Relaxed structures from a DFT study of SiHCl adsorbed on Si-terminated C54-TiSi2(111)

They can include metastable forms and reference structures, such as a clean host or a free molecule. Learned potentials proposed many of the starting structures, and made any amorphous part.

A slab (ClHSi49Ti24), relaxed in rev-vdW-DF2 with the first 30 atoms held:
75
Lattice="11.8869 0 0 -3.2621 11.4608 0 0 0 22.5" pbc="T T F"
Si 0.07 2.651 6
Si 6.014 2.651 6
Si 2.945 6.471 6
Si 8.889 6.471 6
Si -0.123 10.292 6
Si 5.82 10.292 6
Si 3.042 1.896 6.934
Si 8.986 1.896 6.934
Si -0.026 5.716 6.934
Si 5.917 5.716 6.934
Si 2.849 9.536 6.934
Si 8.792 9.536 6.934
Ti 5.072 0.384 7.256
Ti 11.016 0.384 7.256
Ti 2.004 4.204 7.256
Ti 7.947 4.204 7.256
Ti -1.065 8.024 7.256
Ti 4.879 8.024 7.256
Ti -0.968 3.448 8.19
Ti 4.975 3.448 8.19
Ti 1.907 7.269 8.19
Ti 7.85 7.269 8.19
Ti -1.162 11.089 8.19
Ti 4.782 11.089 8.19
Si 1.062 1.936 8.512
Si 7.005 1.936 8.512
Si 3.937 5.757 8.512
Si 9.88 5.757 8.512
Si 0.868 9.577 8.512
Si 6.812 9.577 8.512
Si 3.992 1.234 9.45
Si 9.945 1.215 9.451
Si 0.92 5.034 9.452
Si 6.87 5.032 9.459
Si -2.143 8.848 9.458
Si 3.803 8.846 9.457
Si 2.912 3.461 9.715
Si 8.867 3.452 9.743
Si -0.158 7.268 9.729
Si 5.799 7.274 9.731
Si 2.717 11.098 9.733
Si 8.679 11.096 9.734
Si -0.053 2.696 10.537
Si 2.82 6.513 10.539
Si 8.765 6.516 10.541
Si -0.245 10.347 10.534
Si 5.728 10.34 10.517
Si 5.907 2.701 10.596
Ti 1.996 1.188 11.132
Ti 7.961 1.169 11.115
Ti -1.076 4.998 11.13
Ti 4.858 5.012 11.12
Ti 1.791 8.816 11.101
Ti 7.746 8.822 11.137
Ti 4.948 0.455 11.936
Ti 10.873 0.462 11.885
Ti 1.856 4.269 11.885
Ti 7.797 4.261 11.901
Ti -1.21 8.094 11.9
Ti 4.746 8.078 11.898
Si 3.829 2.77 12.227
Si 9.723 2.741 12.301
Si 0.742 6.575 12.258
Si 6.692 6.565 12.256
Si 3.58 10.325 12.312
Si -2.329 10.398 12.27
Si 0.182 2.629 12.892
Si 3.072 6.446 12.901
Si 9.025 6.423 12.901
Si 0.007 10.264 12.89
Si 5.94 10.266 12.869
Si 6.138 2.626 13.012
Si 6.237 0.415 14.17
H 7.619 0.674 14.68
Cl 1.912 11.44 15.925

A slab (ClHSi49Ti24), relaxed in rev-vdW-DF2 with the first 30 atoms held:
75
Lattice="11.8869 0 0 -3.2621 11.4608 0 0 0 22.5" pbc="T T F"
Si 0.07 2.651 6
Si 6.014 2.651 6
Si 2.945 6.471 6
Si 8.889 6.471 6
Si -0.123 10.292 6
Si 5.82 10.292 6
Si 3.042 1.896 6.934
Si 8.986 1.896 6.934
Si -0.026 5.716 6.934
Si 5.917 5.716 6.934
Si 2.849 9.536 6.934
Si 8.792 9.536 6.934
Ti 5.072 0.384 7.256
Ti 11.016 0.384 7.256
Ti 2.004 4.204 7.256
Ti 7.947 4.204 7.256
Ti -1.065 8.024 7.256
Ti 4.879 8.024 7.256
Ti -0.968 3.448 8.19
Ti 4.975 3.448 8.19
Ti 1.907 7.269 8.19
Ti 7.85 7.269 8.19
Ti -1.162 11.089 8.19
Ti 4.782 11.089 8.19
Si 1.062 1.936 8.512
Si 7.005 1.936 8.512
Si 3.937 5.757 8.512
Si 9.88 5.757 8.512
Si 0.868 9.577 8.512
Si 6.812 9.577 8.512
Si -2.158 8.873 9.44
Si 3.993 1.208 9.457
Si 9.935 1.212 9.457
Si 0.936 5.029 9.46
Si 6.858 5.024 9.455
Si 3.801 8.857 9.455
Si 2.926 3.454 9.737
Si 8.855 3.451 9.729
Si -0.174 7.264 9.71
Si 5.801 7.281 9.73
Si 2.726 11.101 9.729
Si 8.665 11.108 9.734
Si -0.046 2.694 10.542
Si 5.883 2.696 10.544
Si 2.865 6.538 10.521
Si 8.768 6.523 10.544
Si -0.249 10.331 10.532
Si 5.698 10.344 10.542
Ti 1.989 1.178 11.137
Ti 7.935 1.189 11.124
Ti -1.085 4.994 11.099
Ti 4.865 5.004 11.144
Ti 1.801 8.821 11.126
Ti 7.744 8.824 11.146
Ti 4.929 0.449 11.894
Ti 10.866 0.454 11.898
Ti 1.872 4.269 11.898
Ti 7.794 4.268 11.899
Ti -1.203 8.092 11.9
Ti 4.731 8.106 11.884
Si 3.81 2.743 12.267
Si 9.75 2.757 12.254
Si 0.733 6.556 12.252
Si 6.68 6.59 12.26
Si -2.338 10.389 12.262
Si 3.609 10.398 12.27
Si 0.193 2.639 12.903
Si 6.148 2.608 12.907
Si 3.061 6.45 12.887
Si 8.981 6.4 12.897
Si -0.011 10.278 12.889
Si 5.945 10.262 12.901
Si -0.838 7.055 14.184
H -0.773 5.671 14.756
Cl -0.581 8.252 15.888

A slab (ClHSi49Ti24), relaxed in rev-vdW-DF2 with the first 30 atoms held:
75
Lattice="11.8869 0 0 -3.2621 11.4608 0 0 0 22.5" pbc="T T F"
Si 0.07 2.651 6
Si 6.014 2.651 6
Si 2.945 6.471 6
Si 8.889 6.471 6
Si -0.123 10.292 6
Si 5.82 10.292 6
Si 3.042 1.896 6.934
Si 8.986 1.896 6.934
Si -0.026 5.716 6.934
Si 5.917 5.716 6.934
Si 2.849 9.536 6.934
Si 8.792 9.536 6.934
Ti 5.072 0.384 7.256
Ti 11.016 0.384 7.256
Ti 2.004 4.204 7.256
Ti 7.947 4.204 7.256
Ti -1.065 8.024 7.256
Ti 4.879 8.024 7.256
Ti -0.968 3.448 8.19
Ti 4.975 3.448 8.19
Ti 1.907 7.269 8.19
Ti 7.85 7.269 8.19
Ti -1.162 11.089 8.19
Ti 4.782 11.089 8.19
Si 1.062 1.936 8.512
Si 7.005 1.936 8.512
Si 3.937 5.757 8.512
Si 9.88 5.757 8.512
Si 0.868 9.577 8.512
Si 6.812 9.577 8.512
Si 9.923 1.233 9.44
Si 3.995 1.216 9.455
Si 0.925 5.028 9.457
Si 6.867 5.032 9.457
Si -2.133 8.849 9.46
Si 3.789 8.844 9.455
Si 2.92 3.46 9.729
Si 8.859 3.467 9.734
Si -0.142 7.274 9.737
Si 5.787 7.271 9.729
Si 2.732 11.101 9.731
Si 8.645 11.084 9.71
Si -0.055 2.691 10.533
Si 5.891 2.704 10.542
Si 2.815 6.516 10.544
Si 8.773 6.514 10.542
Si 5.7 10.343 10.544
Si -0.204 10.358 10.521
Ti 1.995 1.18 11.126
Ti 7.938 1.184 11.146
Ti -1.079 4.998 11.137
Ti 4.867 5.009 11.125
Ti 1.797 8.824 11.145
Ti 7.733 8.814 11.099
Ti 4.924 0.465 11.884
Ti 10.878 0.451 11.901
Ti 1.861 4.269 11.894
Ti 7.798 4.274 11.899
Ti -1.196 8.088 11.898
Ti 4.726 8.089 11.9
Si 9.743 2.748 12.262
Si 3.803 2.757 12.27
Si 0.742 6.563 12.267
Si 6.682 6.577 12.254
Si -2.335 10.375 12.251
Si 3.612 10.41 12.259
Si 0.184 2.636 12.89
Si 6.138 2.621 12.901
Si 3.08 6.428 12.907
Si 9.011 6.459 12.903
Si 5.913 10.222 12.897
Si -0.007 10.269 12.888
Si 7.988 10.871 14.184
H 8.039 9.484 14.75
Cl 11.536 0.599 15.889

A slab (ClHSi49Ti24), relaxed in rev-vdW-DF2 with the first 30 atoms held:
75
Lattice="11.8869 0 0 -3.2621 11.4608 0 0 0 22.5" pbc="T T F"
Si 0.07 2.651 6
Si 6.014 2.651 6
Si 2.945 6.471 6
Si 8.889 6.471 6
Si -0.123 10.292 6
Si 5.82 10.292 6
Si 3.042 1.896 6.934
Si 8.986 1.896 6.934
Si -0.026 5.716 6.934
Si 5.917 5.716 6.934
Si 2.849 9.536 6.934
Si 8.792 9.536 6.934
Ti 5.072 0.384 7.256
Ti 11.016 0.384 7.256
Ti 2.004 4.204 7.256
Ti 7.947 4.204 7.256
Ti -1.065 8.024 7.256
Ti 4.879 8.024 7.256
Ti -0.968 3.448 8.19
Ti 4.975 3.448 8.19
Ti 1.907 7.269 8.19
Ti 7.85 7.269 8.19
Ti -1.162 11.089 8.19
Ti 4.782 11.089 8.19
Si 1.062 1.936 8.512
Si 7.005 1.936 8.512
Si 3.937 5.757 8.512
Si 9.88 5.757 8.512
Si 0.868 9.577 8.512
Si 6.812 9.577 8.512
Si 9.977 1.202 9.433
Si 0.903 5.036 9.442
Si -2.146 8.828 9.447
Si 3.99 1.23 9.475
Si 6.869 5.029 9.464
Si 3.783 8.846 9.457
Si 8.855 3.416 9.731
Si 2.902 3.475 9.706
Si -0.155 7.272 9.73
Si 5.794 7.275 9.735
Si 2.694 11.093 9.745
Si 8.68 11.08 9.725
Si -0.046 2.701 10.526
Si 8.751 6.501 10.538
Si 5.73 10.3 10.541
Si -0.275 10.354 10.508
Si 2.798 6.511 10.55
Si 5.932 2.707 10.651
Ti 7.957 1.105 11
Ti 1.955 1.18 11.128
Ti -1.087 4.989 11.129
Ti 4.868 5.031 11.139
Ti 1.769 8.834 11.126
Ti 7.766 8.819 11.129
Ti 10.875 0.428 11.881
Ti 1.786 4.264 11.868
Ti 7.801 4.286 11.889
Ti -1.194 8.089 11.906
Ti 4.738 8.062 11.901
Ti 5.076 0.54 12.04
Si 3.769 2.749 12.137
Si 3.692 10.347 12.141
Si 9.658 2.677 12.284
Si 0.73 6.559 12.251
Si 6.688 6.592 12.289
Si -2.262 10.421 12.269
Si 0.072 10.209 12.847
Si 0.137 2.598 12.888
Si 3.06 6.418 12.911
Si 9.019 6.455 12.902
Si 6.019 10.176 12.909
Si 5.653 3.586 13.23
Si 7.368 2.012 13.313
Cl 1.147 11.364 14.482
H 7.732 1.636 14.718

A slab (ClHSi49Ti24), relaxed in rev-vdW-DF2 with the first 30 atoms held:
75
Lattice="11.8869 0 0 -3.2621 11.4608 0 0 0 22.5" pbc="T T F"
Si 0.07 2.651 6
Si 6.014 2.651 6
Si 2.945 6.471 6
Si 8.889 6.471 6
Si -0.123 10.292 6
Si 5.82 10.292 6
Si 3.042 1.896 6.934
Si 8.986 1.896 6.934
Si -0.026 5.716 6.934
Si 5.917 5.716 6.934
Si 2.849 9.536 6.934
Si 8.792 9.536 6.934
Ti 5.072 0.384 7.256
Ti 11.016 0.384 7.256
Ti 2.004 4.204 7.256
Ti 7.947 4.204 7.256
Ti -1.065 8.024 7.256
Ti 4.879 8.024 7.256
Ti -0.968 3.448 8.19
Ti 4.975 3.448 8.19
Ti 1.907 7.269 8.19
Ti 7.85 7.269 8.19
Ti -1.162 11.089 8.19
Ti 4.782 11.089 8.19
Si 1.062 1.936 8.512
Si 7.005 1.936 8.512
Si 3.937 5.757 8.512
Si 9.88 5.757 8.512
Si 0.868 9.577 8.512
Si 6.812 9.577 8.512
Si 9.922 1.234 9.433
Si 3.997 1.213 9.455
Si 0.925 5.031 9.46
Si 6.865 5.032 9.457
Si -2.136 8.85 9.459
Si 3.795 8.848 9.454
Si 2.919 3.454 9.732
Si 8.862 3.465 9.734
Si -0.143 7.276 9.739
Si 5.79 7.276 9.731
Si 2.731 11.095 9.729
Si 8.663 11.088 9.714
Si -0.05 2.691 10.539
Si 5.886 2.705 10.539
Si 2.816 6.518 10.543
Si 8.774 6.512 10.54
Si -0.222 10.347 10.53
Si 5.715 10.358 10.571
Ti 1.997 1.179 11.122
Ti 7.922 1.189 11.124
Ti -1.081 4.995 11.139
Ti 4.862 5.005 11.127
Ti 1.803 8.826 11.142
Ti 7.738 8.809 11.106
Ti 10.892 0.444 11.894
Ti 4.932 0.452 11.89
Ti 1.861 4.264 11.899
Ti 7.799 4.27 11.896
Ti -1.204 8.089 11.9
Ti 4.728 8.075 11.908
Si -2.343 10.375 12.234
Si 3.639 10.408 12.247
Si 9.734 2.74 12.251
Si 3.805 2.75 12.27
Si 0.74 6.565 12.265
Si 6.684 6.565 12.253
Si 0.188 2.62 12.896
Si 6.143 2.611 12.897
Si 3.075 6.419 12.906
Si 9.01 6.454 12.903
Si 5.954 10.129 12.935
Si -0.022 10.272 12.893
Si 7.574 11.416 14.329
H 10.142 0.754 15.397
Cl 8.526 9.952 15.495
